Relaxed structures: P63/mmc Ti(10-10) on I4/mmm TiAl3(101)

4 cells of Ti(10-10) on 3 of TiAl3(101), with [2-423] along [1-3-1]; the film is strained by +0.9% and −2.3% in the plane and +1.1% along its normal. The learned potential PET-MAD placed the film on the substrate, for up to three pairs of terminations. DFT then relaxed up to 6 Å on each side of the interface, with the rest of the substrate held and the rest of the film rigid, and the same atoms of each slab alone.

The interface (Al36Ti52), relaxed in r2SCAN+rVV10:
88
Lattice="5.7234 4.6806 0 -5.7234 4.6806 0 0 0 38.4" pbc="T T F"
Al -1.911 3.541 6.591
Al 1.904 3.541 6.591
Al -0.004 8.221 6.591
Al -0.003 1.861 7.334
Al -1.911 6.541 7.334
Al 1.905 6.541 7.334
Ti -3.818 4.689 8.171
Ti -0.002 4.689 8.171
Ti 3.814 4.689 8.171
Al -1.91 2.728 9.1
Al 1.905 2.728 9.1
Al -0.003 7.408 9.1
Al -0.002 0.776 9.941
Al -1.909 5.457 9.941
Al 1.906 5.457 9.941
Al -3.818 3.524 10.803
Al -0.003 3.524 10.803
Al 3.813 3.524 10.803
Ti -1.908 1.57 11.666
Ti 1.908 1.57 11.666
Ti 0 6.251 11.666
Al -1.908 4.299 12.537
Al 1.908 4.299 12.537
Al 0 8.98 12.537
Al 0 2.348 13.408
Al -1.908 7.028 13.408
Al 1.908 7.028 13.408
Al -3.816 5.091 14.277
Al 0 5.092 14.288
Al 3.816 5.092 14.288
Ti -1.914 3.136 15.158
Ti 1.908 3.147 15.171
Ti 0.007 7.816 15.158
Al 0.018 1.187 16.04
Al -1.925 5.868 16.04
Al 1.908 5.876 16.056
Al -3.816 3.888 16.929
Al -0.025 3.958 16.908
Al 3.841 3.958 16.908
Al -1.873 1.968 17.803
Al 1.908 2.015 17.799
Al -0.035 6.648 17.803
Ti -5.655 4.718 18.72
Ti -1.977 4.719 18.72
Ti 1.908 4.731 18.683
Al 0.021 3.025 19.463
Al 1.908 7.419 19.501
Al -1.929 7.706 19.463
Ti -0.388 5.911 20.607
Ti 4.205 5.911 20.607
Ti -3.816 6.04 20.658
Ti 1.909 5.487 21.411
Ti -2.375 3.806 21.619
Ti 0.469 8.487 21.62
Ti 0.261 3.311 22.082
Ti 3.556 3.31 22.082
Ti 0.273 5.905 23.398
Ti 3.547 5.905 23.399
Ti 0.531 1.048 23.618
Ti -2.434 5.729 23.619
Ti 1.909 3.538 24.346
Ti -3.814 3.399 24.404
Ti -0.883 3.434 24.499
Ti -1.022 8.114 24.498
Ti -0.951 1.091 26.063
Ti -3.813 5.772 26.063
Ti -0.951 5.772 26.063
Ti 1.911 5.772 26.063
Ti -2.383 3.432 26.983
Ti 0.479 3.432 26.983
Ti 3.341 3.432 26.983
Ti 0.479 8.113 26.983
Ti 0.48 1.095 28.618
Ti -2.382 5.775 28.618
Ti 0.48 5.775 28.618
Ti 3.342 5.775 28.618
Ti -3.818 3.435 29.532
Ti -0.956 3.435 29.532
Ti 1.906 3.435 29.532
Ti -0.956 8.115 29.532
Ti -0.953 1.091 31.063
Ti -3.815 5.771 31.063
Ti -0.953 5.771 31.063
Ti 1.909 5.771 31.063
Ti -2.389 3.434 31.94
Ti 0.473 3.434 31.94
Ti 3.335 3.434 31.94
Ti 0.473 8.115 31.94

The strained slab of P63/mmc Ti(10-10) alone (Ti40), relaxed in r2SCAN+rVV10:
40
Lattice="5.7234 4.6806 0 -5.7234 4.6806 0 0 0 24" pbc="T T F"
Ti -0.945 1.206 6.561
Ti -3.813 5.886 6.56
Ti -0.944 5.886 6.559
Ti 1.91 5.884 6.559
Ti -2.38 3.544 7.438
Ti 0.482 3.545 7.435
Ti 3.344 3.544 7.438
Ti 0.483 8.224 7.435
Ti 0.482 1.204 8.961
Ti -2.379 5.885 8.958
Ti 0.482 5.885 8.96
Ti 3.345 5.884 8.958
Ti -3.81 3.544 9.916
Ti -0.949 3.544 9.916
Ti 1.914 3.544 9.916
Ti -0.948 8.224 9.916
Ti -0.947 1.203 11.541
Ti -3.809 5.883 11.541
Ti -0.947 5.883 11.541
Ti 1.914 5.883 11.541
Ti -2.379 3.543 12.461
Ti 0.483 3.543 12.461
Ti 3.344 3.543 12.461
Ti 0.483 8.224 12.461
Ti 0.484 1.206 14.096
Ti -2.378 5.887 14.096
Ti 0.483 5.887 14.096
Ti 3.345 5.887 14.096
Ti -3.814 3.546 15.01
Ti -0.952 3.546 15.01
Ti 1.909 3.546 15.01
Ti -0.952 8.227 15.01
Ti -0.95 1.202 16.541
Ti -3.811 5.883 16.541
Ti -0.95 5.883 16.541
Ti 1.912 5.883 16.541
Ti -2.385 3.546 17.418
Ti 0.477 3.546 17.418
Ti 3.338 3.546 17.418
Ti 0.477 8.226 17.418

The interface (Al36Ti52), relaxed in r2SCAN+rVV10:
88
Lattice="5.7234 4.6806 0 -5.7234 4.6806 0 0 0 38.4" pbc="T T F"
Al -0.001 0.334 6.558
Al -1.909 5.015 6.558
Al 1.907 5.015 6.558
Ti -3.817 3.157 7.348
Ti -0.002 3.157 7.348
Ti 3.814 3.157 7.348
Al -3.815 5.902 8.169
Al 0 5.902 8.169
Al 3.816 5.902 8.169
Al -1.908 3.916 9.104
Al 1.908 3.916 9.104
Al 0 8.596 9.104
Al -0.002 1.968 9.942
Al -1.91 6.649 9.942
Al 1.905 6.649 9.942
Ti -3.816 4.698 10.822
Ti 0 4.698 10.822
Ti 3.816 4.698 10.822
Al -1.908 2.744 11.68
Al 1.908 2.744 11.68
Al 0 7.424 11.68
Al 0 0.792 12.551
Al -1.908 5.473 12.551
Al 1.908 5.473 12.551
Al -3.816 3.522 13.422
Al 0 3.522 13.422
Al 3.816 3.522 13.422
Ti -1.907 1.575 14.307
Ti 1.896 1.578 14.308
Ti 0.013 6.258 14.307
Al -1.907 4.328 15.206
Al 1.914 4.295 15.174
Al -0.005 8.976 15.174
Al -1.907 7.116 16.016
Al -0.015 2.382 16.072
Al 1.925 7.063 16.072
Al -3.898 5.115 16.895
Al 0.084 5.114 16.895
Al 3.817 5.104 16.905
Ti -1.908 3.275 17.837
Ti 1.865 3.123 17.909
Ti 0.045 7.803 17.908
Al -1.906 5.986 18.386
Al -0.241 1.315 18.739
Al 2.151 5.994 18.738
Al 3.818 4.043 19.477
Al -3.846 4.649 19.57
Al 0.034 4.647 19.571
Ti -1.905 2.597 20.748
Ti 1.065 2.43 20.833
Ti 0.854 7.114 20.833
Ti -1.902 6.519 21.002
Ti 5.28 4.749 21.558
Ti 2.348 4.75 21.552
Ti -3.439 4.602 22.173
Ti -0.371 4.598 22.174
Ti 2.338 2.43 23.396
Ti -0.414 7.107 23.399
Ti -0.471 2.205 23.47
Ti 2.395 6.884 23.465
Ti 3.823 4.624 24.398
Ti -1.902 4.666 24.447
Ti -4.711 4.63 24.491
Ti 0.91 4.63 24.49
Ti -1.899 2.284 26.04
Ti 0.963 2.284 26.04
Ti -1.899 6.964 26.04
Ti 0.963 6.964 26.04
Ti -3.331 4.624 26.961
Ti -0.469 4.624 26.961
Ti 2.393 4.624 26.961
Ti 5.254 4.624 26.961
Ti -0.468 2.287 28.596
Ti 2.393 2.287 28.596
Ti -0.468 6.967 28.596
Ti 2.393 6.967 28.596
Ti -4.766 4.627 29.509
Ti -1.904 4.627 29.509
Ti 0.958 4.627 29.509
Ti 3.819 4.627 29.509
Ti -1.901 2.283 31.041
Ti 0.96 2.283 31.041
Ti -1.901 6.963 31.041
Ti 0.961 6.963 31.041
Ti -3.337 4.626 31.917
Ti -0.475 4.626 31.917
Ti 2.387 4.626 31.917
Ti 5.248 4.626 31.917
